Relaxed point defects in ZrTaN3 (Pnma)

Each is one defect in a periodic cell, named by the atoms that it adds and removes. Nearby atoms may have rearranged, and its site needn't be the most stable one. Unless it was free, the lattice is the bulk crystal's, which may come from another functional.

Rh in place of one Zr atom (N72RhTa24Zr23, charge -2, atomic moments summing to 0.9 μB), loosely relaxed in r2SCAN:
120
Lattice="5.7356 -9.2843 0 5.7356 9.2843 0 0 0 12.0896" pbc="T T T"
Ta 4.281 -3.881 0.614
Ta 4.281 -0.776 0.591
Ta 10.005 -0.742 0.587
Ta 4.281 2.325 0.591
Ta 10.005 2.29 0.589
Ta 4.28 5.429 0.614
N 6.439 -6.92 0.708
N 0.706 -0.816 0.709
N 6.475 -3.866 0.752
N 6.465 -0.777 0.756
N 6.465 2.326 0.756
N 6.474 5.416 0.752
N 3.129 0.774 1.13
N 3.046 -2.321 1.202
N 8.774 -2.33 1.213
N 8.73 0.774 1.204
N 3.045 3.869 1.202
N 8.774 3.878 1.214
Rh 6.126 -8.51 2.004
Zr 6.643 -5.484 2.469
Zr 6.636 -2.337 2.454
Zr 6.622 0.774 2.473
Zr 6.635 3.886 2.453
Zr 6.645 7.033 2.469
N 4.893 -6.916 2.6
N 4.91 -3.87 2.603
N 4.896 -0.772 2.6
N 10.628 -0.818 2.599
N 4.896 2.319 2.6
N 4.91 5.418 2.604
N 7.773 -3.886 3.447
N 7.785 2.327 3.45
N 7.774 5.433 3.447
N 2.019 -0.772 3.474
N 7.785 -0.779 3.45
Zr 3.622 0.774 3.516
N 2.017 2.318 3.472
Zr 3.756 -5.395 3.607
Zr 3.759 -2.307 3.601
Zr 9.492 -2.34 3.607
Zr 9.556 0.774 3.62
Zr 3.76 3.854 3.601
N 5.892 -5.41 4.846
N 5.917 -2.326 4.831
N 5.923 0.774 4.837
N 5.917 3.875 4.83
N 5.891 6.958 4.845
N 5.832 -8.511 5.006
N 3.603 -3.864 5.292
N 3.608 -0.767 5.283
N 9.334 -0.784 5.303
N 3.607 2.318 5.282
N 9.335 2.334 5.303
N 3.603 5.414 5.292
Ta 7.106 -6.976 5.413
Ta 7.137 -3.877 5.443
Ta 1.371 -0.759 5.413
Ta 7.138 -0.77 5.444
Ta 7.138 2.32 5.443
Ta 7.137 5.427 5.443
Ta 4.338 -2.315 6.645
Ta 4.318 0.774 6.598
Ta 4.338 3.862 6.645
Ta 4.334 -5.417 6.662
Ta 10.086 0.774 6.661
Ta 4.333 6.964 6.662
N 7.866 -5.422 6.791
N 2.13 -2.315 6.791
N 7.867 -2.328 6.8
N 2.136 0.774 6.791
N 7.88 0.774 6.798
N 7.867 3.875 6.799
N 5.541 -6.943 7.313
N 5.556 -3.864 7.269
N 5.563 -0.775 7.252
N 5.563 2.325 7.251
N 5.556 5.412 7.268
N 5.54 8.492 7.314
Zr 7.707 -3.868 8.493
Zr 1.974 -0.772 8.484
Zr 7.711 -0.771 8.495
Zr 1.975 2.32 8.484
Zr 7.712 2.32 8.495
Zr 7.707 5.417 8.493
N 3.693 -2.32 8.639
N 3.703 0.774 8.626
N 3.694 3.87 8.639
N 3.686 -5.406 8.654
N 9.421 -2.328 8.654
N 9.431 0.774 8.661
N 6.569 -5.413 9.489
N 6.57 -2.315 9.486
N 0.851 0.775 9.497
N 6.585 0.775 9.47
N 6.571 3.864 9.486
N 6.569 6.963 9.489
Zr 4.846 -6.963 9.642
Zr 4.839 -3.864 9.641
Zr 4.844 -0.767 9.627
Zr 10.582 -0.773 9.641
Zr 4.843 2.316 9.627
Zr 4.839 5.412 9.642
N 2.682 -3.868 10.856
N 8.418 -3.867 10.856
N 2.711 -0.778 10.864
N 8.434 -0.775 10.887
N 2.71 2.327 10.865
N 8.434 2.324 10.887
N 4.998 -5.39 11.33
N 5.01 -2.33 11.323
N 5.043 0.774 11.296
N 10.738 0.773 11.291
N 5.011 3.876 11.323
N 4.998 6.938 11.33
Ta 7.218 -5.399 11.48
Ta 1.482 -2.337 11.479
Ta 7.196 -2.32 11.497
Ta 1.49 0.773 11.514
Ta 7.206 0.773 11.506
Ta 7.196 3.868 11.497

Rh in place of one Zr atom (N72RhTa24Zr23, atomic moments summing to 0.9 μB), loosely relaxed in r2SCAN:
120
Lattice="5.7356 -9.2843 0 5.7356 9.2843 0 0 0 12.0896" pbc="T T T"
Ta 4.295 -3.885 0.613
Ta 4.296 -0.783 0.592
Ta 10.028 -0.747 0.599
Ta 4.297 2.328 0.59
Ta 10.027 2.292 0.597
Ta 4.295 5.432 0.614
N 6.433 -6.939 0.721
N 0.7 -0.794 0.722
N 6.486 -3.865 0.757
N 6.484 -0.777 0.756
N 6.484 2.323 0.756
N 6.486 5.411 0.757
N 3.088 0.772 1.118
N 3.051 -2.321 1.228
N 8.804 -2.32 1.241
N 8.781 0.772 1.216
N 3.053 3.866 1.23
N 8.807 3.864 1.243
Rh 0.741 0.786 2.182
Zr 6.654 -5.456 2.455
Zr 6.66 -2.333 2.459
Zr 6.637 0.773 2.471
Zr 6.662 3.88 2.458
Zr 6.655 7.009 2.458
N 4.945 -6.98 2.593
N 4.933 -3.882 2.608
N 4.902 -0.774 2.588
N 10.675 -0.764 2.593
N 4.901 2.318 2.588
N 4.933 5.427 2.609
N 7.786 -3.901 3.448
N 1.935 -0.628 3.435
N 1.926 2.162 3.431
N 7.787 5.446 3.448
N 7.8 -0.775 3.452
Zr 3.641 0.771 3.528
N 7.801 2.32 3.452
Zr 3.781 -5.407 3.622
Zr 3.78 -2.323 3.576
Zr 9.516 -2.333 3.621
Zr 9.56 0.77 3.628
Zr 3.781 3.87 3.573
N 5.905 -5.42 4.835
N 5.924 -2.331 4.822
N 5.909 0.772 4.83
N 5.922 3.876 4.82
N 5.906 6.965 4.837
N 5.8 -8.514 5.033
N 3.561 -0.803 5.226
N 3.553 2.349 5.219
N 3.607 -3.885 5.286
N 9.333 -0.788 5.311
N 9.334 2.333 5.31
N 3.606 5.43 5.286
Ta 7.074 -6.983 5.444
Ta 7.148 -3.877 5.45
Ta 1.343 -0.757 5.444
Ta 7.131 -0.775 5.444
Ta 7.13 2.321 5.443
Ta 7.147 5.422 5.449
Ta 4.335 -2.331 6.642
Ta 4.315 0.77 6.588
Ta 4.334 3.874 6.64
Ta 4.337 -5.421 6.671
Ta 10.081 0.771 6.656
Ta 4.338 6.964 6.671
N 7.868 -5.415 6.798
N 2.132 -2.327 6.798
N 7.859 -2.326 6.808
N 2.145 0.772 6.788
N 7.867 0.772 6.806
N 7.859 3.869 6.808
N 5.53 -0.773 7.223
N 5.529 2.318 7.218
N 5.557 -6.943 7.304
N 5.553 -3.865 7.264
N 5.553 5.409 7.263
N 5.556 8.487 7.307
Zr 7.712 -3.865 8.494
Zr 1.98 -0.78 8.488
Zr 7.721 -0.771 8.498
Zr 1.981 2.325 8.486
Zr 7.722 2.315 8.498
Zr 7.712 5.409 8.494
N 3.696 -2.327 8.641
N 3.702 0.773 8.627
N 3.697 3.872 8.641
N 3.693 -5.412 8.659
N 9.429 -2.328 8.659
N 9.437 0.774 8.67
N 6.577 -5.406 9.495
N 6.57 -2.311 9.493
N 0.85 0.774 9.489
N 6.577 0.773 9.475
N 6.569 3.856 9.493
N 6.576 6.951 9.495
Zr 4.849 -6.961 9.646
Zr 4.846 -3.863 9.644
Zr 4.839 -0.769 9.626
Zr 10.582 -0.779 9.646
Zr 4.839 2.313 9.626
Zr 4.846 5.408 9.645
N 2.698 -3.877 10.874
N 8.434 -3.862 10.874
N 2.703 -0.784 10.862
N 8.44 -0.776 10.885
N 2.704 2.33 10.864
N 8.44 2.322 10.886
N 5.016 -5.399 11.344
N 5.008 -2.324 11.337
N 5.036 0.771 11.316
N 10.758 0.772 11.321
N 5.008 3.869 11.337
N 5.017 6.944 11.344
Ta 7.243 -5.394 11.475
Ta 1.504 -2.346 11.477
Ta 7.199 -2.313 11.498
Ta 1.493 0.77 11.482
Ta 7.216 0.772 11.497
Ta 7.2 3.859 11.497

Rh in place of one Zr atom (N72RhTa24Zr23, charge +2, atomic moments summing to 0.8 μB), loosely relaxed in r2SCAN:
120
Lattice="5.7356 -9.2843 0 5.7356 9.2843 0 0 0 12.0896" pbc="T T T"
N 0.735 -0.989 0.541
Ta 4.335 2.372 0.536
Ta 4.323 -3.876 0.614
Ta 4.288 -0.818 0.567
Ta 10.089 -0.762 0.552
Ta 9.689 2.319 0.579
Ta 4.252 5.446 0.6
N 6.512 -3.844 0.749
N 6.467 -0.771 0.723
N 6.478 2.331 0.72
N 6.456 5.387 0.687
N 3.073 -2.304 1.241
N 8.808 -2.3 1.219
N 8.724 0.732 1.25
N 2.95 3.85 1.177
N 2.949 0.865 1.275
N 1.619 1.2 1.259
N 8.733 3.928 1.255
N 5.005 -6.881 2.416
Zr 6.661 -2.29 2.441
Zr 6.648 3.931 2.436
Zr 6.688 7.099 2.358
Zr 6.662 -5.386 2.485
N 10.695 -0.72 2.544
Zr 6.618 0.807 2.45
N 4.931 -3.843 2.594
N 4.902 -0.713 2.558
N 4.9 2.346 2.558
N 4.915 5.426 2.566
Rh 0.677 0.904 2.931
N 7.786 -3.85 3.436
N 7.794 -0.747 3.427
N 7.79 2.355 3.427
N 7.782 5.487 3.421
N 2.027 -0.67 3.469
N 2.053 2.339 3.541
Zr 3.785 -5.38 3.607
Zr 3.781 -2.287 3.572
Zr 9.543 -2.293 3.571
Zr 3.715 0.802 3.607
Zr 9.5 0.803 3.556
Zr 3.784 3.889 3.596
N 5.908 -5.397 4.818
N 5.919 -2.297 4.799
N 5.922 0.798 4.824
N 5.931 3.888 4.81
N 5.903 6.991 4.826
N 5.849 -8.494 4.989
N 3.605 -3.861 5.272
N 3.619 -0.774 5.29
N 9.335 -0.758 5.267
N 3.634 2.347 5.316
N 9.356 2.342 5.26
N 3.606 5.428 5.274
Ta 7.132 -3.837 5.417
Ta 1.396 -0.77 5.44
Ta 7.14 -0.751 5.418
Ta 7.15 2.344 5.426
Ta 7.128 5.441 5.401
Ta 7.151 -6.922 5.504
Ta 4.329 -2.315 6.62
Ta 4.338 0.779 6.63
Ta 10.071 0.775 6.633
Ta 4.321 6.962 6.623
Ta 4.355 -5.415 6.657
Ta 4.337 3.867 6.651
N 7.855 -5.396 6.794
N 2.122 -2.314 6.778
N 7.847 -2.308 6.777
N 2.137 0.778 6.795
N 7.875 0.788 6.797
N 7.878 3.874 6.797
N 5.554 -6.948 7.28
N 5.552 -3.861 7.256
N 5.554 -0.769 7.27
N 5.563 2.328 7.28
N 5.542 5.414 7.259
N 5.526 8.501 7.281
Zr 1.949 -0.792 8.446
Zr 7.668 -3.86 8.455
Zr 7.677 -0.764 8.471
Zr 1.931 2.319 8.494
Zr 7.719 2.318 8.479
Zr 7.697 5.394 8.452
N 3.681 -2.342 8.621
N 9.394 -2.329 8.615
N 3.672 0.777 8.643
N 3.66 3.845 8.641
N 3.694 -5.437 8.674
N 9.414 0.786 8.679
N 6.538 6.933 9.445
N 6.538 -5.4 9.49
N 6.533 -2.311 9.499
N 0.777 0.739 9.46
N 6.537 0.782 9.509
N 6.548 3.86 9.495
Zr 4.803 -3.872 9.629
Zr 4.8 -0.783 9.608
Zr 10.531 -0.806 9.583
Zr 4.835 2.31 9.586
Zr 4.806 5.406 9.6
Zr 4.855 -6.981 9.713
N 8.405 -3.839 10.806
N 2.722 -0.855 10.795
N 2.757 -3.938 10.864
N 8.439 -0.753 10.867
N 2.599 2.286 10.948
N 8.442 2.313 10.9
N 4.946 3.848 11.323
N 4.927 6.892 11.273
Ta 7.309 -5.317 11.447
N 4.999 -2.318 11.371
Ta 1.505 0.62 11.379
N 4.948 0.78 11.367
Ta 7.165 6.874 11.39
N 5.147 -5.546 11.535
Ta 7.189 -2.28 11.472
Ta 7.152 0.754 11.482
N 10.803 0.868 11.487
Ta 7.16 3.869 11.464
